Relaxed structures from a DFT study of the reaction Ta-O-H* + Hf(NMe2)4 → Ta-O-Hf(NMe2)3* + HNMe2 (next cycle's ligand exchange; following O-H* + TaCl5 → O-TaCl4* + HCl and then O-TaCl4* + H2O → O-TaCl3(OH)* + HCl and then O-TaCl3(OH)* + H2O → O-TaCl2(OH)2* + HCl and then O-TaCl2(OH)2* + H2O → O-TaCl(OH)3* + HCl and then O-TaCl(OH)3* + H2O → O-Ta(OH)4* + HCl; the grafted Ta is bonded to one O and one OH of the surface) on α-cristobalite SiO2(101) with 4.9 single silanols per nm²

They can include metastable forms and reference structures, such as a clean host or a free molecule. Learned potentials proposed many of the starting structures, and made any amorphous part.

A slab (C6H36HfN3O68Si32Ta), relaxed in r2SCAN+rVV10 with the first 40 atoms held:
147
Lattice="12.8567 0 0 -2.0524 12.6918 0 0 0 32.5" pbc="T T F"
H 7.08 2.814 6
H 3.353 5.987 6
H -0.375 9.16 6
H 8.755 12.333 6
H 1.73 0.184 6.474
H 10.859 3.357 6.474
H 7.132 6.53 6.474
H 3.405 9.703 6.474
O 5.86 1.102 7.332
O 2.133 4.275 7.332
O 11.262 7.448 7.332
O 7.535 10.621 7.332
Si 6.589 2.542 7.355
Si 2.862 5.715 7.355
Si -0.866 8.888 7.355
Si 8.264 12.061 7.355
Si 2.254 0.294 7.843
O 9.266 0.518 7.774
Si 11.383 3.467 7.843
O 5.539 3.691 7.774
Si 7.656 6.64 7.843
O 1.812 6.864 7.774
Si 3.929 9.813 7.843
O 10.942 10.037 7.774
O 0 2.816 7.898
O 9.129 5.989 7.898
O 5.402 9.162 7.898
O 1.675 12.335 7.898
Si 5.232 0.017 8.345
O 2.383 1.84 8.29
Si 1.505 3.19 8.345
O 11.512 5.013 8.29
Si 10.634 6.363 8.345
O 7.785 8.186 8.29
Si 6.907 9.536 8.345
O 4.058 11.358 8.29
O 7.806 2.577 8.414
O 4.078 5.75 8.414
O 0.351 8.923 8.414
O 9.48 12.096 8.414
Si 5.38 4.891 8.846
Si 9.104 1.717 8.854
O 10.405 2.676 8.864
O 6.678 5.853 8.863
Si 1.653 8.064 8.852
O 2.952 9.021 8.863
Si 10.783 11.238 8.853
O -0.778 12.199 8.863
O 5.218 0.718 9.789
O 1.521 3.821 9.833
O 10.644 7.01 9.824
O 6.886 10.188 9.824
O 5.216 4.287 10.333
O 1.485 7.463 10.344
O 8.926 1.131 10.351
O 10.623 10.653 10.353
Si 4.55 0.511 11.238
O 1.723 11.779 11.225
O -0.009 2.24 11.273
Si 0.832 3.625 11.274
O 9.149 5.407 11.266
Si 9.96 6.81 11.265
O 5.435 8.61 11.329
Si 6.225 10.026 11.287
O 3.522 1.71 11.578
O -0.15 4.875 11.575
O 8.966 8.04 11.589
O 5.225 11.243 11.62
Si 9.373 1.376 11.888
Si 5.659 4.552 11.865
Si 1.938 7.738 11.877
Si -1.76 10.907 11.885
O 10.836 0.766 12.199
O 9.506 2.956 12.203
O 7.12 3.946 12.195
O 5.79 6.133 12.153
O 3.397 7.12 12.197
O 2.067 9.316 12.152
O -0.289 10.329 12.186
O -1.677 12.486 12.203
O 5.747 0.595 12.307
Si 12.389 1.153 12.388
O 1.956 3.615 12.439
Si 8.673 4.325 12.381
O 11.115 6.821 12.399
Si 4.951 7.487 12.389
O 7.428 10.05 12.375
Si 1.277 10.708 12.362
Si -0.396 5.984 12.73
Si 8.737 9.175 12.725
Si 3.319 2.796 12.77
O 4.567 3.831 12.806
O 0.859 6.996 12.831
O 10.029 10.141 12.838
Si 4.944 12.364 12.774
O 8.313 0.641 12.865
O 1.684 11.337 13.785
O -0.213 1.766 13.88
O 8.953 4.943 13.868
O 5.226 8.019 13.913
H 9.887 4.975 14.124
O -0.748 5.25 14.146
H 6.156 8.168 14.143
O 8.355 8.465 14.148
H 0.705 1.735 14.186
O 3.053 2.108 14.206
O 4.592 11.731 14.188
H -0.244 4.462 14.372
H 8.823 7.656 14.379
H 3.738 1.577 14.67
H 4.058 8.983 14.872
H 10.282 1.278 15.037
H 8.819 2.301 14.957
H 6.581 4.467 15.008
H 5.174 3.406 15.181
O 3.362 9.522 15.287
Ta 2.88 11.345 15.306
H 6.279 12.656 15.336
O 4.946 0.628 15.644
C 9.426 1.665 15.596
C 5.931 3.957 15.733
N 8.603 0.556 16.129
H 5.423 4.736 16.321
H 9.794 2.26 16.431
H 8.287 12.089 16.538
N 6.689 3.068 16.593
O 1.502 11.118 16.608
H 8.415 4.292 16.68
Hf 6.435 1.06 16.845
O 4.32 11.588 16.871
C 7.37 12.416 17.035
H 4.75 10.767 17.11
H 1.157 11.797 17.188
C 7.684 3.809 17.343
H 6.807 11.542 17.352
H 9.688 0.312 17.914
H 7.218 4.604 17.945
H 8.226 3.157 18.037
N 6.038 1.109 18.854
H 5.668 3.183 18.941
H 4.125 11.73 19.226
C 5.67 2.31 19.59
C 3.874 12.654 19.741
H 4.665 2.209 20.025
H 2.854 12.552 20.138
H 6.361 2.496 20.425
H 6.595 0.072 20.607

A slab (C6H36HfN3O68Si32Ta), relaxed in r2SCAN+rVV10 with the first 40 atoms held:
147
Lattice="12.8567 0 0 -2.0524 12.6918 0 0 0 32.5" pbc="T T F"
H 7.08 2.814 6
H 3.353 5.987 6
H -0.375 9.16 6
H 8.755 12.333 6
H 1.73 0.184 6.474
H 10.859 3.357 6.474
H 7.132 6.53 6.474
H 3.405 9.703 6.474
O 5.86 1.102 7.332
O 2.133 4.275 7.332
O 11.262 7.448 7.332
O 7.535 10.621 7.332
Si 6.589 2.542 7.355
Si 2.862 5.715 7.355
Si -0.866 8.888 7.355
Si 8.264 12.061 7.355
Si 2.254 0.294 7.843
O 9.266 0.518 7.774
Si 11.383 3.467 7.843
O 5.539 3.691 7.774
Si 7.656 6.64 7.843
O 1.812 6.864 7.774
Si 3.929 9.813 7.843
O 10.942 10.037 7.774
O 0 2.816 7.898
O 9.129 5.989 7.898
O 5.402 9.162 7.898
O 1.675 12.335 7.898
Si 5.232 0.017 8.345
O 2.383 1.84 8.29
Si 1.505 3.19 8.345
O 11.512 5.013 8.29
Si 10.634 6.363 8.345
O 7.785 8.186 8.29
Si 6.907 9.536 8.345
O 4.058 11.358 8.29
O 7.806 2.577 8.414
O 4.078 5.75 8.414
O 0.351 8.923 8.414
O 9.48 12.096 8.414
Si 9.105 1.717 8.855
O 10.405 2.676 8.864
Si 5.379 4.89 8.852
O 6.677 5.852 8.863
Si 1.653 8.063 8.851
O 2.951 9.022 8.863
Si 10.783 11.238 8.854
O -0.777 12.198 8.863
O 5.212 0.716 9.79
O 1.518 3.836 9.822
O 10.659 7.027 9.814
O 6.88 10.189 9.824
O 5.219 4.296 10.349
O 1.488 7.45 10.338
O 8.929 1.135 10.355
O 10.619 10.662 10.358
Si 4.547 0.531 11.244
O 9.144 5.417 11.214
Si 9.956 6.821 11.243
O 0.016 2.244 11.278
Si 0.833 3.643 11.264
O 5.416 8.621 11.328
Si 6.218 10.031 11.289
O 1.709 11.804 11.254
O 3.531 1.744 11.573
O -0.17 4.879 11.558
O 8.959 8.049 11.559
O 5.227 11.253 11.632
Si 9.371 1.392 11.893
Si 5.655 4.565 11.886
Si 1.929 7.738 11.872
Si 11.084 10.913 11.893
O 2.053 9.319 12.125
O 10.838 0.801 12.214
O 9.496 2.977 12.193
O 7.125 3.981 12.225
O 5.776 6.148 12.168
O 3.386 7.13 12.217
O -0.3 10.335 12.194
O -1.694 12.489 12.223
O 5.751 0.614 12.305
Si 12.395 1.171 12.401
O 1.974 3.682 12.407
Si 8.683 4.359 12.356
O 11.101 6.826 12.388
Si 4.94 7.506 12.4
O 7.42 10.044 12.376
Si 1.267 10.707 12.366
Si -0.41 5.988 12.714
Si 8.729 9.165 12.715
Si 3.308 2.824 12.768
O 4.581 3.832 12.846
O 0.842 7.002 12.825
O 10.018 10.133 12.838
Si 4.942 12.379 12.78
O 8.311 0.657 12.871
O 9.014 5.022 13.814
O 1.681 11.284 13.807
O -0.194 1.805 13.882
O 5.233 8.05 13.915
H 9.958 5.05 14.041
O -0.764 5.241 14.126
H 6.168 8.184 14.133
O 8.356 8.416 14.12
H 0.73 1.782 14.175
O 2.956 2.128 14.177
O 4.563 11.759 14.195
H -0.313 4.409 14.307
H 8.769 7.561 14.285
H 3.605 1.554 14.661
H 8.292 2.618 14.754
H 9.871 1.841 15.034
H 4.163 9.105 14.962
H 6.306 5.073 15.214
Ta 2.869 11.398 15.325
H 8.104 0.342 15.509
C 8.948 2.192 15.506
O 3.483 9.593 15.454
O 4.67 0.643 15.589
H 4.157 4.056 15.76
H 7.781 4.488 15.976
C 6.716 4.624 16.131
N 8.257 1.086 16.197
H 9.196 2.96 16.237
N 6.055 3.382 16.449
C 4.63 3.65 16.661
O 1.54 10.982 16.651
H 10.09 0.223 16.847
Hf 6.033 1.382 16.823
H 4.06 2.739 16.915
H 6.576 5.361 16.936
H 1.407 10.076 16.939
O 4.243 11.931 16.872
H 4.786 11.225 17.221
C 9.128 0.538 17.259
H 4.474 4.348 17.496
H 6.593 12.384 17.742
H 9.301 1.313 18.006
N 5.678 1.399 18.825
H 2.84 12.137 18.9
H 6.246 3.4 19.136
C 5.063 0.3 19.553
C 5.798 2.567 19.679
H 4.094 0.6 19.975
H 4.82 2.891 20.064
H 3.644 12.672 20.393
H 6.429 2.35 20.553

A slab (C6H36HfN3O68Si32Ta), relaxed in r2SCAN+rVV10 with the first 40 atoms held:
147
Lattice="12.8567 0 0 -2.0524 12.6918 0 0 0 32.5" pbc="T T F"
H 7.08 2.814 6
H 3.353 5.987 6
H -0.375 9.16 6
H 8.755 12.333 6
H 1.73 0.184 6.474
H 10.859 3.357 6.474
H 7.132 6.53 6.474
H 3.405 9.703 6.474
O 5.86 1.102 7.332
O 2.133 4.275 7.332
O 11.262 7.448 7.332
O 7.535 10.621 7.332
Si 6.589 2.542 7.355
Si 2.862 5.715 7.355
Si -0.866 8.888 7.355
Si 8.264 12.061 7.355
Si 2.254 0.294 7.843
O 9.266 0.518 7.774
Si 11.383 3.467 7.843
O 5.539 3.691 7.774
Si 7.656 6.64 7.843
O 1.812 6.864 7.774
Si 3.929 9.813 7.843
O 10.942 10.037 7.774
O 0 2.816 7.898
O 9.129 5.989 7.898
O 5.402 9.162 7.898
O 1.675 12.335 7.898
Si 5.232 0.017 8.345
O 2.383 1.84 8.29
Si 1.505 3.19 8.345
O 11.512 5.013 8.29
Si 10.634 6.363 8.345
O 7.785 8.186 8.29
Si 6.907 9.536 8.345
O 4.058 11.358 8.29
O 7.806 2.577 8.414
O 4.078 5.75 8.414
O 0.351 8.923 8.414
O 9.48 12.096 8.414
Si 9.106 1.718 8.853
O 10.406 2.677 8.864
Si 5.379 4.889 8.852
O 6.677 5.852 8.863
Si 1.653 8.063 8.852
O 2.951 9.022 8.863
Si 10.783 11.238 8.855
O -0.777 12.198 8.863
O 5.214 0.713 9.79
O 1.519 3.841 9.82
O 10.658 7.026 9.814
O 6.868 10.188 9.827
O 5.218 4.29 10.345
O 1.49 7.451 10.34
O 8.938 1.134 10.354
O 10.618 10.661 10.357
Si 4.547 0.533 11.243
O 9.135 5.427 11.218
Si 9.955 6.825 11.244
O 0.02 2.246 11.27
Si 0.833 3.647 11.26
O 5.415 8.626 11.348
Si 6.217 10.035 11.298
O 1.714 11.804 11.263
O 3.529 1.746 11.56
O -0.172 4.881 11.555
O 8.962 8.058 11.558
O 5.226 11.255 11.656
Si 9.382 1.402 11.889
Si 5.656 4.557 11.882
Si 1.929 7.737 11.875
Si 11.086 10.914 11.891
O 2.054 9.317 12.127
O 10.845 0.808 12.22
O 9.507 2.988 12.183
O 7.125 3.974 12.218
O 5.776 6.143 12.158
O 3.385 7.127 12.222
O -0.299 10.335 12.191
O -1.688 12.491 12.217
O 5.753 0.626 12.302
Si 12.405 1.175 12.398
O 1.974 3.684 12.404
Si 8.682 4.361 12.356
O 11.1 6.827 12.389
Si 4.94 7.496 12.405
O 7.425 10.052 12.378
Si 1.267 10.705 12.371
Si -0.413 5.986 12.715
Si 8.732 9.17 12.717
Si 3.305 2.821 12.759
O 4.581 3.827 12.842
O 0.841 6.998 12.824
O 10.02 10.14 12.841
Si 4.948 12.403 12.786
O 8.318 0.675 12.866
O 9.003 5.015 13.819
O 1.673 11.282 13.815
O -0.17 1.809 13.876
O 5.229 8.014 13.931
H 0.762 1.803 14.148
H 9.945 5.041 14.053
O -0.768 5.236 14.123
O 8.356 8.418 14.12
O 2.956 2.109 14.162
H 6.161 8.168 14.152
O 4.574 11.813 14.217
H -0.317 4.404 14.303
H 8.777 7.569 14.291
H 3.622 1.527 14.625
H 8.369 2.589 14.79
H 4.119 8.973 14.925
H 9.905 1.721 15.043
O 3.443 9.55 15.323
Ta 2.9 11.344 15.306
H 6.591 5.119 15.352
H 8.102 0.279 15.506
O 4.687 0.647 15.503
C 9.003 2.106 15.528
H 4.332 4.181 15.594
N 8.26 1.021 16.196
H 7.932 4.411 16.247
H 9.297 2.841 16.276
C 6.863 4.597 16.282
N 6.112 3.377 16.443
C 4.687 3.706 16.517
H 4.057 2.813 16.658
O 1.581 11.033 16.676
Hf 6.017 1.364 16.752
H 10.07 0.157 16.901
O 4.278 11.882 16.853
H 0.974 11.71 16.982
H 6.663 5.295 17.11
C 9.082 0.438 17.277
H 4.475 4.372 17.365
H 4.202 11.378 17.665
H 6.532 12.25 17.676
H 9.206 1.178 18.068
N 5.504 1.362 18.728
H 2.538 12.148 18.752
H 6.165 3.324 19.098
C 4.791 0.299 19.414
C 5.644 2.511 19.606
H 3.821 0.652 19.796
H 4.665 2.885 19.941
H 3.305 12.621 20.282
H 6.214 2.25 20.509

A slab (C6H36HfN3O68Si32Ta), relaxed in r2SCAN+rVV10 with the first 40 atoms held:
147
Lattice="12.8567 0 0 -2.0524 12.6918 0 0 0 32.5" pbc="T T F"
H 7.08 2.814 6
H 3.353 5.987 6
H -0.375 9.16 6
H 8.755 12.333 6
H 1.73 0.184 6.474
H 10.859 3.357 6.474
H 7.132 6.53 6.474
H 3.405 9.703 6.474
O 5.86 1.102 7.332
O 2.133 4.275 7.332
O 11.262 7.448 7.332
O 7.535 10.621 7.332
Si 6.589 2.542 7.355
Si 2.862 5.715 7.355
Si -0.866 8.888 7.355
Si 8.264 12.061 7.355
Si 2.254 0.294 7.843
O 9.266 0.518 7.774
Si 11.383 3.467 7.843
O 5.539 3.691 7.774
Si 7.656 6.64 7.843
O 1.812 6.864 7.774
Si 3.929 9.813 7.843
O 10.942 10.037 7.774
O 0 2.816 7.898
O 9.129 5.989 7.898
O 5.402 9.162 7.898
O 1.675 12.335 7.898
Si 5.232 0.017 8.345
O 2.383 1.84 8.29
Si 1.505 3.19 8.345
O 11.512 5.013 8.29
Si 10.634 6.363 8.345
O 7.785 8.186 8.29
Si 6.907 9.536 8.345
O 4.058 11.358 8.29
O 7.806 2.577 8.414
O 4.078 5.75 8.414
O 0.351 8.923 8.414
O 9.48 12.096 8.414
Si 1.65 8.064 8.85
Si 9.108 1.72 8.856
O 10.408 2.678 8.863
Si 5.377 4.891 8.854
O 6.678 5.849 8.863
O 2.953 9.02 8.864
Si 10.781 11.238 8.853
O -0.775 12.194 8.864
O 5.216 0.666 9.819
O 1.524 3.852 9.811
O 10.66 7.016 9.818
O 6.905 10.173 9.83
O 1.459 7.466 10.337
O 8.952 1.161 10.369
O 5.196 4.312 10.351
O 10.594 10.66 10.352
O 0.098 2.179 11.237
O 9.165 5.378 11.219
Si 9.971 6.783 11.25
Si 4.567 0.468 11.282
Si 0.855 3.612 11.251
O 5.439 8.573 11.311
Si 6.245 9.978 11.286
O 1.734 11.741 11.314
O 3.568 1.687 11.621
O -0.194 4.802 11.569
O 8.961 8 11.574
O 5.253 11.208 11.613
Si 9.426 1.405 11.902
Si 5.658 4.544 11.887
Si 1.922 7.696 11.871
Si 11.078 10.873 11.885
O 3.388 7.075 12.14
O -0.314 10.256 12.141
O 10.893 0.808 12.198
O 7.13 3.939 12.158
O 5.79 6.122 12.217
O 2.049 9.264 12.209
O 5.78 0.517 12.349
O 9.525 2.977 12.257
O -1.666 12.439 12.253
Si 12.458 1.148 12.392
O 2.011 3.678 12.373
Si 8.673 4.341 12.37
O 11.121 6.785 12.388
Si 4.926 7.471 12.385
O 7.425 9.99 12.394
Si 1.236 10.648 12.41
Si -0.409 5.918 12.723
Si 8.739 9.11 12.733
Si 5.033 12.352 12.737
Si 3.318 2.805 12.779
O 0.862 6.913 12.813
O 10.016 10.096 12.835
O 8.369 0.635 12.86
O 4.604 3.795 12.852
O -0.101 1.821 13.847
O 8.911 5.047 13.825
O 5.109 8.066 13.899
O 1.514 11.224 13.881
H 0.837 1.831 14.11
O -0.752 5.19 14.142
O 8.402 8.362 14.144
O 4.732 11.588 14.148
O 2.917 2.138 14.188
H 9.822 5.009 14.151
H 8.668 7.438 14.224
H 6.018 8.236 14.181
H -0.352 4.327 14.302
H 3.553 1.507 14.634
H 11.139 8.205 14.763
H 0.057 8.088 14.903
H 3.857 9.007 14.875
H -0.751 9.661 14.923
H 5.058 11.908 15.005
H 9.613 12.082 15.136
O 4.599 0.527 15.332
C -0.833 8.617 15.266
O 3.153 9.467 15.363
Ta 2.523 11.236 15.552
H 9.483 10.408 15.713
H 5.206 0.995 15.912
C 9.578 11.447 16.032
H 0.24 0.985 16.441
H 8.669 11.717 16.588
N -0.954 8.552 16.714
O 4.084 11.714 16.701
H 10.831 6.74 16.813
O 1.18 10.996 16.772
H -0.269 6.566 16.901
N 10.759 11.614 16.85
C -1.109 7.205 17.206
H 4.494 10.982 17.169
C 0.145 0.295 17.288
Hf -0.624 10.382 17.445
H 1.058 0.389 17.894
H 12.165 0.641 17.912
H 11.686 7.206 18.295
H 1.06 9.031 19.18
N -0.603 10.298 19.457
C 0.473 9.481 19.991
H 10.666 11.523 20.047
C -1.397 10.92 20.49
H 0.091 8.656 20.609
H 1.168 10.069 20.606
H 10.989 10.169 21.141
H -0.788 11.572 21.133
